Relaxed point defects in SiZn2AlPSe4 (I-4)

Each is one defect in a periodic cell, named by the atoms that it adds and removes. Nearby atoms may have rearranged, and its site needn't be the most stable one. Unless it was free, the lattice is the bulk crystal's, which may come from another functional.

Si in place of one Se atom (Al16P16Se63Si17Zn32, charge -1, atomic moments summing to 0.4 μB), relaxed in r2SCAN:
144
Lattice="10.8384 0 0 0 10.8384 0 2.7096 2.7096 27.6397" pbc="T T T"
Zn 2.713 2.692 0.016
Zn 8.155 2.709 0.009
Si 0.019 5.4 0.037
Zn 2.721 8.107 0.009
Zn 8.15 8.11 0.001
Si 0.012 10.808 0.002
Si 5.43 10.833 0.005
P 1.256 1.339 1.279
P 6.696 1.363 1.295
P 9.601 4.016 1.313
P 4.177 4.061 1.262
P 1.306 6.764 1.317
P 6.715 6.778 1.3
P 9.589 9.438 1.299
P 4.169 9.46 1.293
Zn 2.699 10.825 2.542
Si 5.421 2.725 2.575
Zn 2.735 5.329 2.623
Zn 8.182 5.418 2.566
Si 5.447 8.13 2.596
Si 10.851 8.091 2.611
Zn 8.151 10.828 2.556
Si 10.914 2.697 2.662
Se 9.404 1.522 3.998
Se 3.971 1.593 3.978
Si 1.454 3.944 4.002
Se 6.828 3.868 3.995
Se 4.03 6.995 3.974
Se 9.451 6.964 4.031
Se 1.411 9.28 4.01
Se 6.837 9.301 4.004
Zn 10.915 5.309 5.309
Zn 5.412 5.434 5.266
Zn 10.809 10.835 5.273
Zn 5.39 10.858 5.261
Se 1.387 1.427 6.732
Se 6.811 1.424 6.736
Se 3.981 4.041 6.741
Se 3.968 9.448 6.731
Se 9.357 4.028 6.784
Se 6.822 6.837 6.753
Se 1.381 6.866 6.786
Se 9.399 9.438 6.76
Al 5.395 2.732 8.181
Al 10.797 2.729 8.181
Al 8.097 5.435 8.217
Al 2.682 5.451 8.183
Al 5.393 8.149 8.175
Al 10.815 8.149 8.219
Al 2.684 10.861 8.174
Al 8.101 10.854 8.179
Se 4.113 1.286 9.634
Se 9.527 1.275 9.645
Se 1.265 4.16 9.636
Se 4.122 6.708 9.644
Se 6.679 9.583 9.641
Se 6.66 4.165 9.665
Se 9.526 6.705 9.673
Se 1.267 9.608 9.658
Zn 2.688 2.724 11.01
Zn 8.104 2.722 11.012
Zn 8.101 8.148 11.029
Zn 2.696 8.153 11.009
Se 6.603 1.352 12.41
Se 12.025 1.354 12.407
Se 4.205 4.075 12.414
Se 9.629 4.074 12.41
Se 6.601 6.773 12.414
Se 12.029 6.779 12.404
Se 4.213 9.498 12.417
Se 9.628 9.502 12.417
Si 5.408 2.714 13.818
Si 10.829 2.713 13.818
Zn 2.697 5.429 13.811
Zn 8.119 5.424 13.809
Si 5.408 8.134 13.824
Si 10.83 8.135 13.816
Zn 2.698 10.847 13.812
Zn 8.116 10.85 13.815
Se 4.039 1.524 15.231
Se 9.458 1.527 15.232
Se 6.784 3.902 15.228
Se 12.2 3.906 15.228
Se 4.036 6.943 15.234
Se 9.459 6.942 15.226
Se 6.783 9.324 15.232
Se 12.203 9.323 15.229
Zn 5.417 5.425 16.581
Zn 10.834 5.428 16.583
Zn 5.416 10.848 16.584
Zn 10.836 10.846 16.581
Se 3.995 4.002 17.996
Se 9.413 4.003 17.998
Se 6.855 6.831 17.996
Se 12.272 6.833 17.999
Se 3.995 9.423 17.999
Se 9.415 9.423 17.998
Se 6.853 12.253 18
Se 12.272 12.252 17.998
Al 2.714 5.414 19.449
Al 5.428 8.128 19.448
Al 5.423 2.708 19.453
Al 10.843 2.709 19.451
Al 8.133 5.416 19.451
Al 10.843 8.128 19.453
Al 2.713 10.836 19.451
Al 8.133 10.835 19.451
Se 6.715 4.139 20.898
Se 12.134 4.139 20.898
Se 4.14 6.689 20.889
Se 9.554 6.691 20.897
Se 6.718 9.556 20.899
Se 12.139 9.554 20.899
Se 4.135 12.109 20.896
Se 9.556 12.109 20.894
Zn 2.71 2.697 22.326
Zn 8.132 2.698 22.322
Zn 2.725 8.116 22.324
Zn 8.135 8.117 22.331
Se 4.261 4.09 23.633
Se 9.681 4.09 23.63
Se 6.593 6.72 23.638
Se 12.022 6.72 23.624
Se 4.267 9.51 23.636
Se 9.69 9.51 23.636
Se 6.595 12.141 23.631
Se 12.011 12.137 23.636
Si 10.865 8.112 25.05
Si 5.427 2.695 25.051
Si 10.845 2.697 25.053
Zn 2.718 5.405 25.08
Zn 8.142 5.406 25.077
Si 5.429 8.114 25.061
Zn 2.723 10.822 25.08
Zn 8.14 10.826 25.074
P 6.769 3.968 26.344
P 12.189 3.957 26.346
P 9.523 6.847 26.335
P 6.781 9.385 26.345
P 4.093 12.256 26.342
P 9.508 12.264 26.35
P 4.086 6.844 26.354
P 12.205 9.377 26.352
Si 8.165 8.118 27.636

Si in place of one P atom (Al16P15Se64Si17Zn32, charge -1), relaxed in r2SCAN:
144
Lattice="10.8384 0 0 0 10.8384 0 2.7096 2.7096 27.6397" pbc="T T T"
Si 5.42 0.004 0.004
Zn 2.711 2.72 0.008
Zn 8.152 2.704 0
Si 0.003 5.41 0.007
Si 5.425 5.419 0.007
Zn 2.701 8.142 0.002
Si 0.003 10.833 0.004
Si 1.316 1.375 1.299
P 6.691 1.375 1.298
P 4.163 4.052 1.288
P 9.562 4.063 1.311
P 1.265 6.787 1.301
P 6.697 6.789 1.287
P 4.163 9.462 1.301
P 9.563 9.45 1.295
Si 5.419 2.71 2.601
Si 10.848 2.714 2.613
Zn 2.704 5.403 2.563
Zn 8.132 5.431 2.555
Si 5.431 8.126 2.58
Si 10.834 8.129 2.605
Zn 2.706 10.83 2.554
Zn 8.153 10.85 2.563
Se 4.03 1.556 4.026
Se 9.397 1.567 4.044
Se 1.401 3.905 4.049
Se 6.836 3.873 4.004
Se 4.016 6.977 3.994
Se 9.417 6.976 4.015
Se 1.413 9.248 4.033
Se 6.833 9.283 3.999
Zn 10.831 10.837 5.248
Zn 5.418 5.422 5.273
Zn 10.845 5.446 5.302
Zn 5.439 10.847 5.283
Se 1.414 1.398 6.743
Se 4.001 9.437 6.741
Se 6.851 1.414 6.759
Se 4.001 4.02 6.752
Se 9.414 4.023 6.753
Se 1.429 6.842 6.769
Se 6.834 6.822 6.752
Se 9.421 9.436 6.76
Al 5.419 2.712 8.191
Al 10.838 2.71 8.182
Al 2.709 5.42 8.198
Al 8.128 5.421 8.198
Al 5.416 8.135 8.188
Al 10.837 8.135 8.201
Al 2.709 10.84 8.185
Al 8.131 10.839 8.198
Se 4.131 1.273 9.647
Se 1.285 4.143 9.649
Se 9.558 1.274 9.651
Se 6.702 4.151 9.654
Se 4.137 6.694 9.65
Se 9.55 6.694 9.658
Se 1.29 9.575 9.655
Se 6.704 9.567 9.653
Zn 2.705 2.704 11.034
Zn 8.128 2.708 11.031
Zn 2.709 8.128 11.032
Zn 8.122 8.126 11.039
Se 6.615 1.345 12.413
Se 12.031 1.342 12.417
Se 4.222 4.071 12.413
Se 9.643 4.073 12.413
Se 6.61 6.76 12.417
Se 12.034 6.763 12.413
Se 4.224 9.492 12.414
Se 9.642 9.493 12.414
Si 5.419 2.71 13.822
Si 10.837 2.71 13.823
Zn 2.712 5.419 13.815
Zn 8.131 5.419 13.814
Si 5.419 8.129 13.824
Si 10.839 8.129 13.821
Zn 2.712 10.838 13.815
Zn 8.13 10.84 13.815
Se 4.047 1.519 15.23
Se 9.465 1.521 15.232
Se 6.792 3.9 15.229
Se 12.209 3.902 15.23
Se 4.046 6.94 15.231
Se 9.467 6.939 15.229
Se 6.79 9.322 15.23
Se 12.211 9.319 15.229
Zn 5.424 5.423 16.585
Zn 10.841 5.423 16.589
Zn 5.42 10.841 16.59
Zn 10.843 10.842 16.586
Se 3.992 4.006 17.988
Se 9.409 4.002 17.992
Se 6.85 6.832 17.998
Se 12.272 6.837 17.993
Se 3.987 9.421 17.992
Se 9.412 9.425 17.991
Se 6.852 12.258 17.99
Se 12.268 12.252 17.998
Al 5.415 2.708 19.446
Al 2.709 5.415 19.445
Al 8.13 5.415 19.449
Al 5.418 8.13 19.449
Al 10.836 8.125 19.448
Al 8.126 10.835 19.443
Al 10.837 2.709 19.452
Al 2.711 10.836 19.451
Se 6.705 4.14 20.887
Se 12.132 4.14 20.89
Se 4.128 6.691 20.885
Se 9.546 6.694 20.893
Se 6.712 9.56 20.89
Se 12.125 9.558 20.888
Se 4.126 12.116 20.892
Se 9.542 12.11 20.885
Zn 2.705 2.704 22.338
Zn 8.12 2.703 22.321
Zn 2.704 8.118 22.321
Zn 8.122 8.121 22.329
Se 4.258 4.097 23.633
Se 9.665 4.106 23.605
Se 6.581 6.734 23.64
Se 12.005 6.724 23.629
Se 4.257 9.525 23.594
Se 9.671 9.517 23.632
Se 6.582 12.144 23.619
Se 11.995 12.145 23.63
Si 10.819 2.714 25.037
Si 5.406 8.142 25.045
Si 10.84 8.119 25.048
Si 5.421 2.698 25.055
Zn 2.714 5.405 25.088
Zn 8.134 5.41 25.074
Zn 2.718 10.82 25.055
Zn 8.12 10.836 25.071
P 6.766 3.98 26.339
P 12.169 3.956 26.327
P 4.089 6.862 26.338
P 9.502 6.853 26.348
P 6.758 9.402 26.349
P 12.183 9.39 26.338
P 4.067 12.258 26.321
P 9.492 12.271 26.342
Zn 10.845 10.833 27.636

Si in place of one Zn atom (Al16P16Se64Si17Zn31, charge +2), relaxed in r2SCAN:
144
Lattice="10.8384 0 0 0 10.8384 0 2.7096 2.7096 27.6397" pbc="T T T"
Si 5.411 0.006 0.045
Zn 2.709 2.715 0.003
Si 0.004 5.418 0.046
Zn 2.711 8.132 0.009
Si 8.127 8.126 0.001
P 1.247 1.353 1.291
P 6.69 1.381 1.293
P 9.565 4.037 1.29
P 4.173 4.07 1.293
P 1.269 6.792 1.303
P 6.736 6.835 1.291
P 9.516 9.422 1.287
P 4.151 9.47 1.306
Si 5.422 2.721 2.61
Si 10.834 2.7 2.608
Zn 2.711 5.408 2.568
Zn 8.172 5.407 2.586
Si 10.823 8.063 2.635
Si 5.433 8.197 2.638
Zn 2.706 10.851 2.569
Zn 8.087 10.856 2.591
Se 9.43 1.527 3.991
Se 4.019 1.553 3.996
Se 1.403 3.862 3.994
Se 6.829 3.897 3.987
Se 9.42 6.947 4.035
Se 4.054 6.964 3.965
Se 1.359 9.297 3.967
Se 6.843 9.31 4.035
Zn 5.432 5.424 5.385
Zn 10.852 5.391 5.389
Zn 10.828 10.843 5.39
Zn 5.409 10.858 5.39
Se 1.438 1.418 6.738
Se 6.856 1.428 6.744
Se 3.987 4.006 6.737
Se 9.401 3.988 6.745
Se 1.437 6.838 6.733
Se 6.86 6.838 6.749
Se 3.98 9.417 6.735
Se 9.4 9.42 6.748
Al 5.417 2.715 8.211
Al 10.841 2.704 8.212
Al 2.711 5.422 8.206
Al 8.134 5.415 8.215
Al 5.418 8.132 8.209
Al 10.839 8.125 8.208
Al 2.71 10.836 8.207
Al 8.126 10.842 8.214
Se 4.132 1.273 9.643
Se 1.288 4.146 9.642
Se 6.704 4.15 9.649
Se 4.134 6.693 9.643
Se 9.558 6.69 9.648
Se 1.286 9.564 9.643
Se 6.701 9.569 9.647
Se 9.555 1.27 9.65
Zn 2.712 2.712 11.066
Zn 8.131 2.712 11.067
Zn 2.712 8.131 11.066
Zn 8.131 8.131 11.064
Se 6.612 1.341 12.411
Se 12.031 1.342 12.409
Se 4.231 4.08 12.41
Se 9.651 4.079 12.412
Se 6.611 6.76 12.408
Se 12.031 6.761 12.411
Se 4.23 9.499 12.412
Se 9.65 9.499 12.409
Si 5.42 2.71 13.823
Si 10.84 2.708 13.823
Zn 2.712 5.42 13.815
Zn 8.13 5.42 13.814
Si 5.42 8.128 13.822
Si 10.838 8.129 13.823
Zn 2.711 10.839 13.815
Zn 8.131 10.838 13.815
Se 4.041 1.526 15.231
Se 9.459 1.526 15.232
Se 6.799 3.894 15.23
Se 12.217 3.896 15.23
Se 4.041 6.946 15.231
Se 9.46 6.944 15.23
Se 6.798 9.314 15.23
Se 12.217 9.314 15.231
Zn 5.419 5.419 16.556
Zn 10.838 5.419 16.557
Zn 5.419 10.838 16.556
Zn 10.838 10.838 16.559
Se 3.991 4.007 17.998
Se 9.407 4.002 17.993
Se 6.847 6.829 18
Se 12.268 6.835 17.993
Se 3.985 9.419 17.987
Se 9.408 9.421 17.995
Se 6.853 12.255 17.987
Se 12.268 12.254 17.995
Al 5.425 2.71 19.426
Al 10.838 2.712 19.43
Al 2.706 5.42 19.434
Al 8.132 5.415 19.435
Al 5.413 8.127 19.427
Al 10.837 8.126 19.43
Al 2.714 10.838 19.427
Al 8.124 10.836 19.427
Se 6.702 4.151 20.904
Se 12.117 4.155 20.906
Se 4.134 6.685 20.903
Se 9.559 6.682 20.906
Se 6.687 9.576 20.895
Se 12.116 9.577 20.894
Se 4.153 12.096 20.893
Se 9.558 12.099 20.894
Zn 2.734 2.714 22.22
Zn 8.128 2.697 22.236
Zn 2.701 8.133 22.235
Zn 8.102 8.117 22.226
Se 4.253 4.095 23.643
Se 6.58 6.74 23.643
Se 4.226 9.521 23.649
Se 9.648 9.537 23.606
Se 12.025 12.141 23.605
Se 9.662 4.063 23.675
Se 12.009 6.772 23.678
Se 6.607 12.15 23.651
Si 5.423 2.704 25.037
Si 10.898 2.693 25.011
Si 5.411 8.132 25.036
Si 10.773 8.145 25.011
Zn 8.111 10.796 25.041
Zn 2.725 10.88 25.037
Zn 2.72 5.413 25.064
Zn 8.115 5.421 25.062
P 6.774 3.962 26.349
P 12.175 3.976 26.34
P 4.058 6.879 26.349
P 9.498 6.86 26.339
P 6.75 9.405 26.352
P 12.136 9.449 26.357
P 9.538 12.227 26.361
P 4.083 12.271 26.353
Si 2.706 2.711 27.604
Zn 10.836 5.418 27.629
Si 8.131 8.129 27.601

Si in place of one Zn atom (Al16P16Se64Si17Zn31, charge +1, atomic moments summing to 0.3 μB), loosely relaxed in r2SCAN:
144
Lattice="10.8384 0 0 0 10.8384 0 2.7096 2.7096 27.6397" pbc="T T T"
Si 0.06 0.049 0.003
Si 5.355 5.368 0.001
Si 10.833 5.425 0.036
Zn 2.71 8.132 0.005
Si 5.422 10.835 0.033
Si 8.127 8.129 0.102
P 6.686 6.78 1.223
P 9.564 9.481 1.226
P 1.308 1.404 1.297
P 6.684 1.378 1.293
P 4.108 4.014 1.297
P 9.568 4.044 1.294
P 1.264 6.793 1.3
P 4.158 9.466 1.298
Si 5.397 2.704 2.602
Si 10.859 2.719 2.601
Zn 2.703 5.407 2.566
Zn 8.141 5.423 2.554
Si 10.807 8.101 2.59
Si 5.451 8.16 2.592
Zn 8.114 10.846 2.556
Zn 2.721 10.853 2.562
Se 4.016 1.541 4.02
Se 9.439 1.537 3.972
Se 1.405 3.878 4.018
Se 6.82 3.888 3.969
Se 4.054 6.968 3.955
Se 9.409 6.964 4
Se 1.367 9.293 3.952
Se 6.851 9.297 4
Zn 5.431 5.422 5.333
Zn 10.836 5.421 5.341
Zn 5.427 10.841 5.344
Zn 10.83 10.839 5.332
Se 1.427 1.408 6.734
Se 6.855 1.418 6.74
Se 3.994 4.012 6.733
Se 9.408 4.004 6.739
Se 1.43 6.839 6.733
Se 6.851 6.832 6.743
Se 3.992 9.42 6.734
Se 9.409 9.427 6.742
Al 5.42 2.714 8.195
Al 10.838 2.706 8.195
Al 2.711 5.423 8.193
Al 8.131 5.416 8.202
Al 5.419 8.129 8.199
Al 10.839 8.129 8.198
Al 2.71 10.835 8.193
Al 8.13 10.841 8.202
Se 4.132 1.274 9.635
Se 9.556 1.271 9.647
Se 1.288 4.146 9.635
Se 6.703 4.148 9.646
Se 4.132 6.692 9.642
Se 9.556 6.69 9.644
Se 1.287 9.566 9.642
Se 6.703 9.569 9.644
Zn 2.709 2.709 11.049
Zn 8.129 2.71 11.053
Zn 2.71 8.129 11.053
Zn 8.129 8.129 11.051
Se 6.612 1.342 12.412
Se 12.032 1.342 12.41
Se 4.227 4.076 12.408
Se 9.648 4.076 12.411
Se 6.612 6.761 12.408
Se 12.032 6.761 12.411
Se 4.227 9.496 12.412
Se 9.647 9.496 12.409
Si 5.419 2.711 13.822
Si 10.84 2.709 13.822
Zn 2.713 5.419 13.814
Zn 8.13 5.419 13.814
Si 5.421 8.128 13.822
Si 10.839 8.129 13.822
Zn 2.711 10.84 13.815
Zn 8.131 10.838 13.815
Se 4.046 1.523 15.231
Se 9.464 1.524 15.231
Se 6.794 3.898 15.23
Se 12.213 3.9 15.23
Se 4.045 6.942 15.231
Se 9.464 6.941 15.23
Se 6.794 9.317 15.23
Se 12.213 9.317 15.23
Zn 5.42 5.42 16.574
Zn 10.838 5.42 16.575
Zn 5.419 10.839 16.575
Zn 10.839 10.84 16.573
Se 3.992 4.007 18.005
Se 9.407 4.001 17.998
Se 6.846 6.831 18.006
Se 12.269 6.835 17.999
Se 3.985 9.418 17.992
Se 9.406 9.42 17.994
Se 6.854 12.257 17.993
Se 12.272 12.256 17.995
Al 5.427 2.711 19.442
Al 10.843 2.712 19.439
Al 2.706 5.419 19.448
Al 8.132 5.415 19.447
Al 5.411 8.127 19.442
Al 10.834 8.126 19.439
Al 2.713 10.838 19.436
Al 8.125 10.835 19.436
Se 6.712 4.145 20.909
Se 12.123 4.147 20.91
Se 4.124 6.693 20.908
Se 9.558 6.684 20.906
Se 6.692 9.572 20.896
Se 12.116 9.574 20.889
Se 4.149 12.099 20.894
Se 9.56 12.1 20.888
Zn 2.733 2.706 22.262
Zn 8.141 2.692 22.273
Zn 2.693 8.141 22.276
Zn 8.109 8.118 22.259
Se 4.256 4.099 23.638
Se 6.579 6.738 23.637
Se 9.647 9.537 23.622
Se 12.022 12.138 23.621
Se 9.676 4.053 23.689
Se 11.996 6.784 23.691
Se 4.215 9.535 23.654
Se 6.619 12.14 23.653
Si 5.429 2.7 25.037
Si 5.403 8.136 25.037
Si 10.906 2.684 25.055
Zn 2.712 5.414 25.071
Zn 8.121 5.421 25.069
Si 10.763 8.154 25.055
Zn 8.117 10.787 25.08
Zn 2.711 10.887 25.078
P 6.776 3.959 26.34
P 4.056 6.88 26.342
P 12.196 3.979 26.358
P 9.475 6.857 26.358
P 6.736 9.383 26.357
P 12.111 9.472 26.389
P 9.56 12.203 26.389
P 4.094 12.29 26.356
Zn 5.416 5.419 27.627
Zn 10.836 5.419 27.632

Si in place of one Al atom (Al15P16Se64Si17Zn32, charge +1), relaxed in r2SCAN:
144
Lattice="10.8384 0 0 0 10.8384 0 2.7096 2.7096 27.6397" pbc="T T T"
Si 5.42 0.003 0.004
Si 10.831 0.001 0.005
Zn 2.709 2.713 -0.001
Zn 8.125 2.712 0
Si 0.006 5.419 0.005
Si 5.417 5.418 0.004
Zn 2.705 8.133 -0.001
Zn 8.131 8.13 -0.001
P 1.267 1.371 1.291
P 6.685 1.374 1.296
P 4.152 4.047 1.296
P 9.57 4.05 1.291
P 1.268 6.793 1.296
P 6.688 6.79 1.291
P 4.149 9.471 1.291
P 9.569 9.467 1.296
Si 5.421 2.712 2.605
Si 10.839 2.712 2.598
Zn 2.713 5.423 2.563
Zn 8.132 5.424 2.565
Si 5.42 8.131 2.596
Si 10.839 8.131 2.603
Zn 2.711 10.843 2.565
Zn 8.13 10.842 2.564
Se 4.014 1.553 4.007
Se 9.433 1.555 4.002
Se 1.41 3.869 4.001
Se 6.831 3.87 4.005
Se 4.014 6.974 4.002
Se 9.433 6.973 4.007
Se 1.41 9.289 4.005
Se 6.827 9.288 4
Zn 5.425 5.425 5.314
Zn 10.845 5.423 5.315
Zn 5.426 10.842 5.315
Zn 10.844 10.845 5.315
Se 1.431 1.416 6.745
Se 6.852 1.414 6.745
Se 3.993 4.011 6.742
Se 9.413 4.008 6.741
Se 1.433 6.833 6.745
Se 6.85 6.835 6.745
Se 3.993 9.427 6.742
Se 9.412 9.43 6.742
Al 5.418 2.71 8.188
Al 10.839 2.711 8.191
Al 2.711 5.419 8.195
Al 8.131 5.418 8.191
Al 5.418 8.13 8.191
Al 10.838 8.129 8.188
Al 2.711 10.837 8.191
Al 8.13 10.838 8.196
Se 4.139 1.267 9.646
Se 9.557 1.271 9.649
Se 1.285 4.149 9.65
Se 6.698 4.154 9.643
Se 9.559 6.686 9.646
Se 1.281 9.571 9.645
Se 6.702 9.568 9.65
Se 4.135 6.692 9.651
Zn 2.712 2.705 11.023
Zn 8.127 2.716 11.018
Zn 2.705 8.133 11.024
Zn 8.129 8.122 11.022
Se 12.038 1.347 12.424
Se 6.609 1.352 12.407
Se 4.223 4.068 12.423
Se 9.641 4.082 12.412
Se 6.615 6.759 12.414
Se 12.033 6.768 12.42
Se 4.22 9.495 12.422
Se 9.646 9.49 12.411
Si 5.426 2.712 13.824
Si 10.841 2.722 13.813
Zn 2.712 5.422 13.814
Zn 8.133 5.425 13.82
Si 5.416 8.121 13.814
Si 10.836 8.13 13.821
Zn 2.715 10.844 13.825
Zn 8.128 10.841 13.789
Se 9.446 1.538 15.218
Se 6.799 3.897 15.248
Se 12.217 3.898 15.238
Se 4.039 6.947 15.24
Se 9.461 6.953 15.248
Se 6.82 9.297 15.215
Se 4.056 1.528 15.254
Se 12.205 9.318 15.25
Zn 5.425 10.795 16.513
Zn 10.845 10.884 16.52
Zn 5.42 5.429 16.563
Zn 10.837 5.418 16.56
Se 4.007 3.992 17.999
Se 9.398 4.002 17.988
Se 6.862 6.839 17.997
Se 12.246 6.844 18.009
Se 3.994 9.441 17.984
Se 9.356 9.491 18.03
Se 6.892 12.183 18.037
Se 12.268 12.249 17.987
Al 10.84 2.711 19.409
Al 2.713 5.417 19.445
Al 8.131 5.417 19.448
Al 5.41 8.129 19.408
Al 2.706 10.838 19.445
Si 8.135 10.842 19.448
Al 5.417 2.726 19.487
Al 10.836 8.125 19.484
Se 6.719 4.149 20.913
Se 12.117 4.124 20.883
Se 4.138 6.713 20.886
Se 9.535 6.699 20.909
Se 6.778 9.615 20.857
Se 12.123 9.571 20.902
Se 4.13 12.106 20.894
Se 9.483 12.064 20.87
Zn 2.706 2.705 22.325
Zn 2.703 8.123 22.329
Zn 8.08 2.712 22.379
Zn 8.172 8.129 22.376
Se 4.251 4.107 23.623
Se 9.671 4.097 23.615
Se 6.582 6.741 23.612
Se 11.996 6.726 23.627
Se 4.256 9.527 23.616
Se 9.695 9.546 23.639
Se 6.561 12.133 23.642
Se 11.993 12.146 23.614
Si 10.836 2.703 25.043
Si 5.416 8.132 25.043
Si 5.407 2.713 25.051
Zn 2.704 5.415 25.072
Zn 8.123 5.417 25.066
Si 10.842 8.125 25.052
Zn 2.706 10.837 25.068
Zn 8.125 10.834 25.078
P 6.756 3.979 26.341
P 12.172 3.978 26.34
P 4.078 6.858 26.336
P 9.493 6.857 26.339
P 6.756 9.397 26.343
P 12.182 9.395 26.344
P 4.069 12.28 26.343
P 9.494 12.278 26.341
